Relaxed surfaces of Mg2GeSiN4 (Pmn21)

Miller indices refer to the conventional cell with roughly a = 6.2 Å, b = 5.8 Å, c = 5.1 Å. A slab's termination, or an adsorbate's site, needn't be the most stable one. Unless it was free, the lattice is the bulk crystal's, which may come from another functional.

A (212) slab (12 Ge, 24 Mg, 48 N and 12 Si atoms), relaxed in r2SCAN with the first 40 atoms held:
96
Lattice="7.9685 0 0 -3.2418 12.0558 0 0 0 26.4358" pbc="T T F"
Mg 6.79 0.592 11.245
Mg 1.182 6.619 11.243
N 0.411 1.872 11.318
Si -0.03 3.555 11.303
N 2.848 7.783 11.264
Ge 2.334 9.548 11.314
N 1.412 4.574 11.548
N 3.875 10.628 11.626
Si 3.954 1.862 11.884
Mg 5.167 4.798 11.868
Ge -1.65 7.923 11.871
Mg -0.436 10.827 11.871
N 6.832 3.893 12.599
N 5.397 1.208 12.703
N 1.153 9.862 12.714
N -0.109 7.262 12.781
Mg 1.182 1.227 13.094
N 2.848 2.39 13.115
Mg 3.549 7.256 13.097
Ge 2.334 4.155 13.165
N 5.138 8.535 13.169
Si 4.696 10.218 13.154
N -1.829 11.237 13.399
N 3.875 5.236 13.477
Ge 6.319 2.531 13.722
Mg -0.436 5.435 13.722
Si 0.712 8.525 13.736
Mg 1.925 11.462 13.719
N 3.59 10.557 14.451
N -0.109 1.87 14.632
N 1.153 4.469 14.565
N 2.155 7.871 14.555
Mg 3.549 1.863 14.948
Mg -2.06 7.89 14.945
N 5.138 3.143 15.02
Si 4.696 4.826 15.006
N -0.394 9.054 14.966
Ge -0.907 10.819 15.016
N 6.139 5.845 15.25
N 0.633 11.899 15.328
N -0.215 1.56 7.141
N 2.768 11.334 7.729
Mg 0.301 3.214 8.118
Mg 2.741 9.427 8.15
Si 7.127 0.43 8.244
N 2.022 2.653 8.851
N 4.258 8.516 8.993
N -2.663 12.016 9.143
N 4.028 5.73 9.234
Mg 1.224 11.897 9.15
N 5.978 1.189 9.442
Mg -1.57 6.033 9.358
N 0.156 7.134 9.432
N -0.874 4.031 9.734
N 1.348 9.857 9.713
Ge 5.687 2.867 9.773
Mg 2.809 4.195 9.829
Si 0.07 8.722 9.78
Mg 5.115 10.126 9.848
Ge 1.608 1.289 9.956
Si 4.027 7.244 10.059
N -1.19 9.326 10.737
N 3.178 0.607 10.877
N 4.353 3.24 10.894
N 5.396 6.628 11.05
Mg 7.555 0.048 15.546
Mg 2.097 6.05 15.484
Si 0.749 3.064 15.581
Ge 3.078 9.197 15.577
N 2.128 2.456 16.413
N 3.732 5.224 16.39
N 4.624 8.549 16.428
N -2.072 11.158 16.422
Ge -0.65 5.326 16.527
Mg 0.335 8.477 16.791
Mg 5.817 2.47 16.88
N -0.433 3.606 16.854
N 1.908 9.789 16.881
Si 1.416 11.456 16.869
N 6.061 0.446 17.045
N 0.617 6.438 17.112
Si -2.529 9.792 17.426
Ge 3.341 3.652 17.504
Mg 4.305 6.876 17.511
Mg 1.996 0.666 17.588
N -1.151 9.026 18.125
N 0.345 11.649 18.2
Si 1.806 6.011 18.349
Ge 7.273 0.035 18.405
Mg 0.643 3.09 18.521
N 2.063 4.422 18.69
N 2.775 7.246 18.726
Mg 2.762 9.199 18.694
N 4.36 10.362 18.655
N 0.456 1.216 18.866
Ge -0.03 10.102 19.103

A (102) slab (10 Ge, 20 Mg, 40 N and 10 Si atoms), relaxed in r2SCAN with the first 32 atoms held:
80
Lattice="5.7013 0 0 0 13.285 0 0 0 25.4283" pbc="T T F"
Ge 3.709 0.955 10.682
Si 1.956 7.597 10.684
N 4.63 2.617 10.845
N 1.071 9.141 10.796
N 3.645 10.74 11.112
Mg 0.963 2.393 11.225
N 2.15 4.054 11.219
Mg 4.739 9.032 11.223
Si 3.746 3.789 11.858
Ge 1.992 10.432 11.856
N 4.63 5.334 11.97
N 1.071 12.095 12.019
N 2.056 6.933 12.286
N 3.552 0.246 12.393
Mg 0.963 5.224 12.397
Mg 4.739 11.87 12.399
Ge 3.709 6.625 13.03
Si 1.956 13.267 13.032
N 1.071 1.526 13.144
N 4.63 8.288 13.193
N 3.645 3.126 13.46
Mg 4.739 1.417 13.571
Mg 0.963 8.063 13.572
N 2.15 9.724 13.567
Ge 1.992 2.818 14.204
Si 3.746 9.459 14.206
N 4.63 11.004 14.318
N 1.071 4.48 14.367
N 2.056 12.603 14.634
Mg 4.739 4.256 14.746
N 3.552 5.917 14.741
Mg 0.963 10.895 14.745
Ge 2.297 12.708 7.217
N 4.9 7.437 7.413
N 2.389 7.856 7.512
N 1.011 0.679 7.555
Si 3.524 6.552 7.624
Mg 4.777 0.481 7.675
N 3.507 1.981 7.796
Mg 0.873 6.723 7.799
Si 1.914 1.934 8.369
Ge 3.883 8.717 8.361
N 1.027 3.473 8.505
N 4.685 10.306 8.522
N 3.542 5.16 8.582
Mg 4.695 3.322 8.685
Mg 0.962 9.912 8.796
N 2.144 11.557 8.788
Ge 1.922 4.69 9.513
Si 3.736 11.403 9.508
N 4.588 12.929 9.63
N 1.044 6.349 9.777
Mg 0.942 12.822 9.935
N 2.031 1.245 10.008
Mg 4.725 6.173 10.102
N 3.572 7.866 10.066
Si 1.955 5.665 15.369
Ge 3.71 12.32 15.35
N 1.096 7.18 15.496
N 4.592 0.664 15.565
N 3.684 8.82 15.817
N 2.115 2.131 15.911
Mg 0.934 0.454 16.012
Mg 4.766 7.098 15.999
Si 3.685 1.839 16.606
N 4.687 3.309 16.606
Ge 2.054 8.455 16.609
N 1.028 10.042 16.661
Mg 0.992 3.357 17.021
N 2.143 5.014 17.047
Mg 4.713 10.064 17.017
N 3.421 11.627 17.147
Ge 3.9 4.741 17.439
Si 1.748 11.407 17.388
N 4.936 6.06 17.827
N 0.718 12.602 17.757
N 3.527 1.458 18.241
Mg 1.141 6.383 18.242
Mg 4.537 13.046 18.208
N 2.234 8.036 18.344

A (011) slab (6 Ge, 12 Mg, 24 N and 6 Si atoms), relaxed in r2SCAN with the first 16 atoms held:
48
Lattice="6.1372 0 0 0 7.6379 0 0 0 24.6737" pbc="T T F"
N 1.47 6.546 10.954
N 4.667 6.546 10.954
Ge 0 3.208 11.174
Si 3.069 3.183 11.2
N 1.599 2.198 11.425
N 4.538 2.198 11.425
Si 0 6.21 11.906
Ge 3.069 6.181 11.929
N 3.069 4.412 12.428
N 0 4.558 12.452
Mg 1.536 0.97 13.104
Mg 4.601 0.97 13.104
N 0 7.289 13.267
N 3.069 7.296 13.416
Mg 1.532 4.098 13.72
Mg 4.605 4.098 13.72
N 1.472 3.248 7.356
N 4.665 3.248 7.356
N 1.59 6.522 7.501
N 4.547 6.522 7.501
Ge 0 7.365 7.649
Si 3.069 7.312 7.724
Ge 3.069 2.802 8.045
Si 0 2.824 8.082
N 3.069 1.011 8.688
N 0 1.15 8.71
Mg 1.541 4.988 8.983
Mg 4.596 4.988 8.983
N 0 3.86 9.513
N 3.069 3.891 9.646
Mg 1.537 0.73 9.992
Mg 4.6 0.73 9.992
N 1.456 2.32 14.682
N 4.681 2.32 14.682
Ge 0 6.579 15.02
Si 3.069 6.559 15.054
N 1.602 5.544 15.306
N 4.535 5.544 15.306
Ge 3.069 1.904 15.535
Si 0 1.949 15.593
N 0 0.343 16.244
N 3.069 0.208 16.252
Mg 1.545 4.037 16.748
Mg 4.592 4.037 16.748
N 0 2.792 17.116
N 3.069 2.761 17.206
Mg 1.544 1.108 17.48
Mg 4.593 1.108 17.48

A (111) slab (8 Ge, 16 Mg, 32 N and 8 Si atoms), relaxed in r2SCAN with the first 26 atoms held:
64
Lattice="7.6379 0 0 3.3821 7.2151 0 0 0 27.9548" pbc="T T F"
Ge 4.839 3.89 11.588
N 4.474 5.762 11.6
Mg 2.412 1.969 11.782
N 8.822 5.405 11.933
N 6.608 3.628 12.013
Mg 6.921 1.642 12.304
Ge 7.812 6.897 12.56
N 3.724 3.108 12.853
N 1.092 1.048 13.146
Si 4.81 6.512 13.183
Mg 2.412 4.575 13.394
N 5.439 0.91 13.614
N 6.462 6.225 13.647
Mg 6.921 4.255 13.92
Si 4.455 2.278 14.196
N 3.731 5.796 14.341
Ge 1.457 1.895 14.815
N 8.73 3.768 14.827
Mg 10.05 7.189 15.009
N 3.226 1.633 15.24
N 5.439 3.41 15.16
Mg 6.921 6.862 15.531
Ge 4.43 4.902 15.787
N 7.98 1.113 16.08
Si 9.066 4.517 16.41
N 8.73 6.268 16.373
N 4.36 4.619 7.519
Si 3.697 5.991 8.06
N 4.342 0.66 8.476
Mg 5.804 3.76 8.5
N 9.805 5.521 8.714
Ge 8.171 6.194 8.681
N 0.955 0.157 8.77
Mg 2.843 3.533 8.817
Ge 7.673 1.686 9.297
N 7.059 5.049 9.565
Si 4.759 1.312 10.021
N 4.477 3.032 9.986
Mg 5.753 6.615 10.071
N 8.832 2.895 10.312
N 6.396 0.957 10.495
Mg 10.32 6.222 10.702
Si 7.852 4.243 10.948
N 3.678 0.543 11.151
Mg 6.646 2.634 16.607
N 3.068 4.252 16.874
N 5.43 6.089 16.897
Mg 3.575 2.302 17.139
Si 1.065 0.241 17.42
N 8.029 3.831 17.637
N 5.364 1.801 17.984
Ge 9.064 7.164 17.974
N 2.109 1.361 18.358
N 10.832 6.946 18.521
Mg 3.755 5.039 18.617
Mg 6.771 5.211 18.565
Ge 8.46 2.567 18.854
N 8.148 6.499 19.43
N 5.269 4.254 19.504
Si 5.632 2.641 19.62
Mg 3.389 0.726 19.833
N 7.311 2.234 20.105
Mg 6.456 0.334 20.439
N 4.839 1.623 20.77

A (120) slab (8 Ge, 16 Mg, 32 N and 8 Si atoms), relaxed in r2SCAN:
64
Lattice="5.0825 0 0 0 13.5338 0 0 0 25.5024" pbc="T T F"
N 4.631 12.87 7.285
Mg 2.619 13.081 7.251
N 1.843 1.349 7.561
Ge 0.127 0.993 7.738
N 4.656 10.211 8.534
Mg 2.638 10.204 8.596
Si 0.057 11.872 8.684
N 1.805 11.999 8.745
N 4.279 2.053 8.841
Si 2.509 2.091 9.026
Mg 0.028 3.886 9.309
N 1.999 3.639 9.356
N 4.638 7.319 9.853
Mg 2.603 7.354 9.888
Ge 0.036 9.127 9.996
N 4.474 12.654 10.124
N 1.904 9.223 10.168
Ge 2.608 12.702 10.295
N 2.12 0.967 10.427
Mg 5.072 1.046 10.593
Mg 2.504 4.558 11.036
N 4.595 4.699 11.116
Si 0.018 6.391 11.279
N 1.752 6.419 11.407
N 4.334 9.874 11.524
Si 2.604 9.91 11.633
N 2.116 11.621 11.79
Mg 0.004 11.735 11.866
Mg 2.517 1.814 12.309
N 4.632 1.794 12.457
Ge 0.029 3.647 12.597
N 4.411 7.061 12.728
N 1.869 3.689 12.774
Ge 2.57 7.104 12.905
N 2.09 8.957 13.045
Mg 5.059 8.937 13.193
Mg 2.545 12.549 13.637
N 4.657 12.664 13.713
Si 0.063 0.84 13.869
N 1.793 0.877 13.978
N 4.293 4.332 14.095
Si 2.559 4.359 14.223
N 2.054 6.052 14.386
Mg 5.045 6.192 14.466
Mg 2.531 9.704 14.909
N 4.661 9.783 15.075
Ge 0.067 11.582 15.208
N 4.445 1.528 15.335
N 1.932 11.63 15.379
Ge 2.577 1.623 15.506
Mg 0.062 3.397 15.614
N 2.097 3.432 15.649
N 4.541 7.112 16.146
Mg 2.57 6.865 16.194
Si 5.05 8.66 16.477
N 1.738 8.698 16.661
N 4.346 12.286 16.757
Si 2.598 12.413 16.818
Mg 0.096 0.547 16.907
N 2.115 0.54 16.968
Ge 2.668 9.758 17.764
N 4.384 9.402 17.942
N 2.089 11.415 18.217
Mg 0.078 11.204 18.251

A (101) slab (6 Ge, 12 Mg, 24 N and 6 Si atoms), relaxed in r2SCAN with the first 16 atoms held:
48
Lattice="5.7013 0 0 0 7.9685 0 0 0 25.4172" pbc="T T F"
N 4.63 3.133 11.074
N 1.071 7.117 11.074
Mg 0.963 2.806 11.371
Mg 4.739 6.79 11.371
N 3.552 0.411 11.854
N 2.15 4.395 11.854
Si 3.746 3.954 12.387
Si 1.956 7.938 12.387
N 1.071 1.412 12.949
N 4.63 5.397 12.949
Mg 4.739 1.182 13.325
Mg 0.963 5.167 13.325
N 3.645 2.848 13.723
N 2.056 6.832 13.723
Ge 1.992 2.334 14.343
Ge 3.709 6.319 14.343
N 0.685 3.06 7.247
N 5.016 7.044 7.247
Mg 4.789 1.759 7.341
Mg 0.912 5.743 7.341
N 3.478 3.18 7.964
N 2.223 7.164 7.964
Si 1.852 3.214 8.497
Si 3.849 7.198 8.497
N 4.608 0.69 9.16
N 1.094 4.674 9.16
Mg 0.972 0.28 9.253
Mg 4.729 4.264 9.253
N 1.963 2.008 9.783
N 3.739 5.992 9.783
Ge 3.665 1.624 10.442
Ge 2.036 5.609 10.442
N 1.093 3.868 14.997
N 4.609 7.852 14.997
Mg 4.761 3.591 15.23
Mg 0.941 7.575 15.23
N 2.129 1.174 15.801
N 3.573 5.159 15.801
Si 3.74 0.721 16.323
Si 1.961 4.705 16.323
N 4.656 2.14 16.798
N 1.046 6.124 16.798
Mg 0.954 2.115 17.233
Mg 4.747 6.099 17.233
N 2.153 3.638 17.664
N 3.548 7.622 17.664
Ge 3.917 3.412 18.014
Ge 1.785 7.397 18.014

A (122) slab (12 Ge, 24 Mg, 48 N and 12 Si atoms), relaxed in r2SCAN with the first 37 atoms held:
96
Lattice="7.6379 0 0 3.3821 12.8473 0 0 0 25.0268" pbc="T T F"
Ge 4.43 5.685 10.617
N 8.73 7.154 10.841
Mg 6.921 10.453 10.785
N 3.731 12.05 10.805
N 3.226 2.383 10.909
Mg 6.668 0.719 11.102
Si 9.066 5.469 11.316
N 5.439 7.138 11.329
Si 4.455 8.609 11.548
Mg 3.539 0.534 11.69
N 3.08 5.307 11.838
N 8.73 10.209 11.785
N 7.98 2.091 11.853
Mg 6.668 3.647 12.008
Ge 9.095 8.394 12.244
N 5.439 9.947 12.197
Ge 4.43 11.548 12.43
Mg 3.539 3.469 12.597
N 7.987 5.067 12.617
N 5.348 0.17 12.653
N 3.226 8.246 12.721
Mg 6.668 6.583 12.915
N 2.057 0.154 13.141
Si 9.066 11.332 13.129
Si 1.073 1.625 13.361
Mg 3.539 6.397 13.502
N 5.348 3.225 13.598
N 7.98 7.955 13.665
N 3.08 11.171 13.65
Mg 6.668 9.511 13.82
N 2.057 2.963 14.009
Ge 5.712 1.41 14.057
Ge 8.685 4.564 14.242
Mg 3.539 9.332 14.409
N 7.987 10.93 14.43
N 7.482 1.262 14.534
N 5.348 6.034 14.466
Mg 3.047 9.903 7.074
Mg 1.689 1.947 7.204
N 8.059 3.416 7.421
N 4.448 8.395 7.351
N 3.591 1.544 7.65
N 9.158 8.819 7.733
Si 4.852 6.88 7.982
Mg 6.954 1.878 8.234
N 3.653 2.717 8.189
Mg 2.166 4.549 8.247
Si 8.05 9.89 8.212
N 4.344 11.232 8.194
N 6.363 6.384 8.27
N 8.672 11.47 8.292
Mg 7.018 4.624 8.735
Ge 4.962 9.558 8.692
Ge 4.345 0.06 8.837
N 3.591 6.035 8.856
N 1.034 1.206 9.052
N 6.729 9.393 9.129
Mg 2.401 7.71 9.174
Si 4.749 12.392 9.453
N 5.496 1.349 9.571
Mg 6.974 7.452 9.819
Si 4.511 2.738 9.854
N 8.736 4.34 10.008
N 6.424 12.323 9.996
N 3.773 9.041 10.052
Mg 10.113 10.647 10.081
N 5.448 4.098 10.306
Ge 1.427 2.516 10.418
Mg 6.693 12.472 14.641
Si 5.688 4.346 14.928
N 2.065 6.001 14.977
Si 8.706 7.489 15.205
N 4.565 0.983 15.422
Mg 3.541 12.255 15.388
N 7.337 4.164 15.502
N 5.294 9.162 15.458
Mg 3.275 2.573 15.688
N 9.718 8.834 15.797
Ge 5.728 7.347 15.971
Ge 8.697 10.411 16.121
Mg 7.849 2.249 16.332
N 4.643 3.952 16.269
N 7.481 7.143 16.329
N 5.38 11.884 16.27
Mg 3.565 5.623 16.353
Si 6.026 10.347 16.463
N 9.661 11.854 16.714
Si 5.37 0.43 16.873
N 2.006 1.901 17.111
Mg 7.334 5.398 17.157
Mg 3.451 8.563 17.206
N 4.58 7.001 17.314
N 7.379 10.066 17.305
Ge 2.823 0.394 17.437
N 6.183 1.713 17.628
Ge 5.679 3.415 17.771

A (021) slab (10 Ge, 20 Mg, 40 N and 10 Si atoms), relaxed in r2SCAN with the first 32 atoms held:
80
Lattice="6.1372 0 0 0 11.6547 0 0 0 27.6771" pbc="T T F"
N 1.599 2.357 11.507
N 4.538 2.357 11.507
N 0 7.77 11.592
N 3.069 4.777 11.735
N 0 4.923 11.709
N 3.069 7.825 11.73
N 1.47 10.747 12.133
N 4.667 10.747 12.133
Mg 1.532 4.901 13.058
Mg 4.605 4.901 13.058
Si 0 10.739 13.142
Ge 3.069 10.72 13.173
Ge 0 7.664 13.427
Mg 1.536 1.743 13.494
Mg 4.601 1.743 13.494
Si 3.069 7.648 13.46
N 1.599 6.79 13.993
N 4.538 6.79 13.993
N 0 0.548 14.078
N 3.069 0.603 14.216
N 3.069 9.209 14.221
N 0 9.356 14.196
N 1.47 3.525 14.619
N 4.667 3.525 14.619
Mg 1.532 9.334 15.544
Mg 4.605 9.334 15.544
Si 0 3.518 15.628
Ge 3.069 3.498 15.659
Ge 0 0.442 15.914
Si 3.069 0.426 15.946
Mg 1.536 6.176 15.98
Mg 4.601 6.176 15.98
N 1.472 2.298 7.236
N 4.665 2.298 7.236
Ge 3.069 2.041 8.037
Si 0 2.073 8.064
Mg 1.529 4.499 8.588
Mg 4.608 4.499 8.588
Ge 0 10.535 8.72
Si 3.069 10.511 8.817
N 1.59 9.682 8.947
N 4.547 9.682 8.947
N 3.069 0.462 9.185
N 0 0.599 9.154
N 0 3.398 9.196
N 3.069 3.456 9.294
N 1.472 6.274 9.651
N 4.665 6.274 9.651
Mg 1.536 0.564 10.558
Mg 4.601 0.564 10.558
Si 0 6.289 10.594
Ge 3.069 6.265 10.608
Mg 1.537 8.83 10.914
Mg 4.6 8.83 10.914
Si 3.069 3.244 10.982
Ge 0 3.26 10.981
N 0 4.972 16.605
N 1.6 11.221 16.566
N 4.537 11.221 16.566
N 3.069 1.977 16.716
N 0 2.115 16.685
N 3.069 5.053 16.747
N 1.456 7.971 17.031
N 4.681 7.971 17.031
Mg 1.54 2.325 17.957
Mg 4.597 2.325 17.957
Ge 3.069 7.834 17.972
Si 0 7.903 18.015
Ge 0 4.855 18.528
Mg 1.545 10.264 18.455
Mg 4.592 10.264 18.455
Si 3.069 4.848 18.552
N 1.597 4.014 18.986
N 4.54 4.014 18.986
N 3.069 6.492 19.232
N 0 6.618 19.171
N 0 9.195 19.192
N 3.069 9.193 19.286
Mg 1.547 7.705 20.025
Mg 4.591 7.705 20.025

A (211) slab (10 Ge, 20 Mg, 40 N and 10 Si atoms), relaxed in r2SCAN with the first 32 atoms held:
80
Lattice="7.6379 0 0 -0.8737 9.759 0 0 0 27.2345" pbc="T T F"
N 6.462 1.486 11.334
N 2.352 6.384 11.319
N 4.474 3.575 11.535
N 0.219 8.535 11.635
N 3.731 0.852 11.847
N 4.566 8.088 11.831
N 1.184 3.29 11.932
N 7.106 5.616 11.941
Mg 2.412 1.945 12.939
Si 0.2 4.389 12.933
Mg 5.794 6.822 12.936
Ge 3.556 9.288 12.917
Mg 6.921 1.464 13.323
Mg 2.666 6.346 13.326
Ge 4.839 3.822 13.391
Si 0.555 8.72 13.377
N 6.608 3.434 13.705
N 2.206 8.295 13.72
N 1.092 0.625 13.921
N 4.474 5.586 14.021
N 1.184 5.138 14.217
N -0.525 7.661 14.233
N 5.439 0.34 14.318
N 3.724 2.666 14.326
Si 4.455 1.439 15.319
Mg 2.412 3.872 15.322
Ge 0.174 6.339 15.303
Mg 5.794 8.754 15.325
Mg 6.921 3.396 15.712
Mg 2.666 8.273 15.709
Ge 1.457 0.873 15.777
Si 4.81 5.77 15.763
N 0.023 1.685 7.203
N 0.071 8.665 7.531
Mg 1.804 2.416 8.046
Mg 6.107 2.543 8.1
Si 0.245 0.294 8.15
Mg 1.524 7.599 8.207
Mg 6.128 7.325 8.542
N 2.11 4.31 8.564
N 5.589 9.272 8.897
Ge 4.803 0.031 9.029
Si 0.631 4.806 9.002
N 4.485 1.797 9.219
N 0.228 6.421 9.278
N 7.052 3.718 9.431
N 2.803 8.495 9.511
N 1.098 1.142 9.559
N 4.655 6.258 9.653
Mg 3.061 4.623 10.373
Mg 5.819 4.908 10.533
Si 3.659 7.273 10.548
Ge 0.22 2.426 10.598
Mg 1.506 9.738 10.557
Mg 6.077 9.285 10.941
Si 4.808 1.955 11.023
Ge 0.6 6.779 11.102
N 3.232 0.503 16.108
N 6.446 5.352 16.125
N 4.44 7.398 16.266
N 1.085 2.59 16.394
N 5.458 2.217 16.57
N 3.743 4.786 16.736
N 1.171 7.161 16.687
N -0.558 9.491 16.712
Ge 4.21 3.207 17.459
Si 0.185 8.252 17.701
Mg 6.654 1.001 17.815
Mg 2.303 5.841 17.783
Ge 5.037 7.996 17.953
Mg 7.086 5.487 18.096
Mg 3.53 0.429 18.201
Si 1.407 2.915 18.178
N 3.081 2.418 18.514
N 1.063 4.508 18.462
N 6.584 7.338 18.489
N 4.432 9.467 18.572
N 1.188 8.966 18.909
N 0.44 1.743 19.028
Ge 1.131 0.374 19.941

A (302) slab (14 Ge, 28 Mg, 56 N and 14 Si atoms), relaxed in r2SCAN with the first 44 atoms held:
112
Lattice="5.7013 0 0 0 19.5741 0 0 0 26.9239" pbc="T T F"
N 2.056 6.419 11.292
Mg 4.739 8.771 11.366
N 3.552 16.117 11.364
Mg 0.963 18.56 11.369
Ge 3.709 5.792 11.796
N 4.63 12.975 11.84
Si 1.956 15.578 11.797
N 1.071 3.269 11.941
N 3.645 10.323 12.088
N 2.15 0.446 12.161
Mg 4.739 2.89 12.165
Mg 0.963 12.675 12.162
Ge 1.992 9.696 12.593
N 1.071 16.879 12.637
Si 3.746 19.482 12.594
N 4.63 7.173 12.737
N 2.056 14.227 12.885
N 3.552 4.35 12.957
Mg 0.963 6.794 12.962
Mg 4.739 16.578 12.959
N 4.63 1.209 13.434
Si 1.956 3.811 13.391
Ge 3.709 13.6 13.39
N 1.071 11.077 13.534
N 3.645 18.131 13.682
Mg 0.963 0.908 13.756
N 2.15 8.254 13.754
Mg 4.739 10.698 13.759
N 1.071 5.112 14.231
Si 3.746 7.715 14.188
Ge 1.992 17.504 14.186
N 4.63 14.98 14.331
N 2.056 2.46 14.479
Mg 4.739 4.812 14.553
N 3.552 12.158 14.551
Mg 0.963 14.601 14.556
Ge 3.709 1.833 14.983
N 4.63 9.016 15.027
Si 1.956 11.619 14.985
N 1.071 18.884 15.128
N 3.645 6.364 15.275
Mg 0.963 8.716 15.35
N 2.15 16.061 15.348
Mg 4.739 18.505 15.353
N 2.468 16.72 7.073
Mg 3.928 18.389 7.291
Mg 2.269 2.473 7.525
N 2.941 0.615 7.775
N 0.077 19.154 7.918
Si 3.421 15.818 8.034
Mg 0.842 17.076 8.323
N 2.59 4.212 8.438
Si 1.583 19.523 8.531
N 3.48 14.24 8.638
N 4.599 16.743 8.848
N 0.595 2.558 8.938
Mg 4.611 6.919 8.917
N 0.847 7.136 9.014
Mg 4.504 0.739 9.247
N 1.07 1.571 9.546
Si 3.693 3.922 9.616
Ge 2.143 13.72 9.648
N 4.828 11.187 9.696
N 2.034 18.27 9.666
Mg 1.077 5.16 9.806
N 3.466 8.236 9.794
Mg 0.991 10.594 9.76
N 4.633 5.17 10.246
Si 1.873 7.782 10.202
Ge 3.685 17.596 10.26
N 3.7 2.418 10.423
Mg 4.783 14.701 10.356
N 1.1 15.016 10.353
N 2.173 12.128 10.474
Si 3.839 11.641 10.987
N 1.067 9.079 11.111
N 4.617 19.003 11.111
Ge 2.053 1.97 11.18
Ge 1.985 5.753 15.778
N 1.057 12.907 15.775
Si 3.738 15.488 15.789
N 4.598 3.213 15.933
Mg 0.932 2.893 16.103
N 2.076 10.313 16.109
N 3.571 0.404 16.17
Mg 4.745 12.594 16.309
Ge 3.741 9.68 16.551
N 4.66 16.773 16.582
Si 1.961 19.44 16.608
N 1.071 7.091 16.71
Mg 4.726 6.852 16.928
N 3.54 14.204 16.927
Mg 0.983 16.766 16.868
N 2.106 4.315 16.978
N 1.039 1.158 17.346
Si 3.717 3.778 17.403
Ge 2.079 13.28 17.377
N 4.717 10.887 17.526
N 2.162 18.119 17.694
Mg 4.736 1.059 17.762
N 3.508 8.262 17.792
Mg 1.042 10.723 17.802
Ge 3.913 17.782 18.034
N 4.607 5.097 18.143
Si 1.877 7.745 18.187
N 3.538 2.461 18.499
Mg 0.896 4.973 18.536
Ge 1.774 2.173 18.798
N 0.949 8.992 18.852
Mg 4.725 9.345 18.984
N 2.108 6.374 19.241
Ge 3.85 6.059 19.632

A (121) slab (10 Ge, 20 Mg, 40 N and 10 Si atoms), relaxed in r2SCAN with the first 32 atoms held:
80
Lattice="7.9685 0 0 1.4849 9.6849 0 0 0 26.6763" pbc="T T F"
N 5.397 1.115 11.14
Ge 6.319 2.783 11.216
Mg 1.182 1.355 11.45
N 3.59 6.42 11.82
N 8.602 8.023 11.769
N 5.138 4.029 11.929
Mg 4.291 8.326 11.855
Ge 7.061 6.958 12.133
N 7.859 2.764 12.341
Si 0.712 4.345 12.399
Mg 3.549 2.939 12.603
N 2.897 9.538 12.873
Mg 5.167 0.221 13.006
N 7.574 5.484 13.104
N 5.88 8.018 13.099
Si 1.455 8.563 13.256
N 2.155 4.279 13.445
Ge 3.077 5.948 13.521
Mg 5.909 4.519 13.754
N 3.875 1.502 14.073
N 8.317 9.584 14.124
Mg 7.533 1.806 14.159
N 1.896 7.193 14.233
Ge 2.334 0.438 14.437
N 4.617 5.928 14.645
Si 5.439 7.51 14.703
Mg 8.275 6.103 14.908
N 6.139 3.018 15.177
Mg 1.925 3.386 15.31
N 1.153 1.498 15.404
N 4.333 8.649 15.408
Si 4.696 2.043 15.561
N 7.083 1.943 7.164
Ge 5.792 0.946 7.792
N 7.5 6.386 7.976
Si 8.489 7.65 8.126
N 1.285 3.442 8.412
Mg 5.083 3.609 8.408
N 4.328 1.71 8.451
N 7.466 8.983 8.453
Si 7.964 2.362 8.586
N 2.112 7.758 8.759
Mg 5.983 7.559 8.967
Ge 2.974 9.28 9.145
Mg 7.728 5.012 9.366
N 6.766 3.24 9.528
N 3.912 4.854 9.493
N 0.377 0.913 9.609
Ge 2.387 3.807 9.8
N 4.632 9.212 9.898
Si 3.942 1.188 10.045
Mg 8.22 9.472 10.339
N 6.15 6.371 10.618
Mg 1.994 6.664 10.604
N 2.851 2.27 10.81
N 1.19 4.848 10.835
Si 4.716 5.394 10.936
N 6.837 7.467 15.852
Ge 7.822 9.123 15.869
Mg 2.727 7.63 15.979
N 8.659 4.711 16.359
N 5.181 0.732 16.603
N 3.646 3.029 16.561
Ge 7.181 3.596 16.621
Mg 4.36 5.022 16.718
Si 0.653 0.945 17.045
N 9.347 9.042 16.955
Mg 5.024 9.389 17.108
N 2.927 6.308 17.469
Mg 6.973 6.258 17.555
N 7.607 2.172 17.743
N 6.061 4.432 17.861
Si 1.648 5.278 17.877
N 2.095 0.753 18.037
Mg 5.59 2.239 18.058
Ge 2.739 2.464 18.119
Mg 1.687 7.708 18.489
N 1.886 3.829 18.825
N 8.456 6.137 18.848
Mg 7.82 4.08 19.156
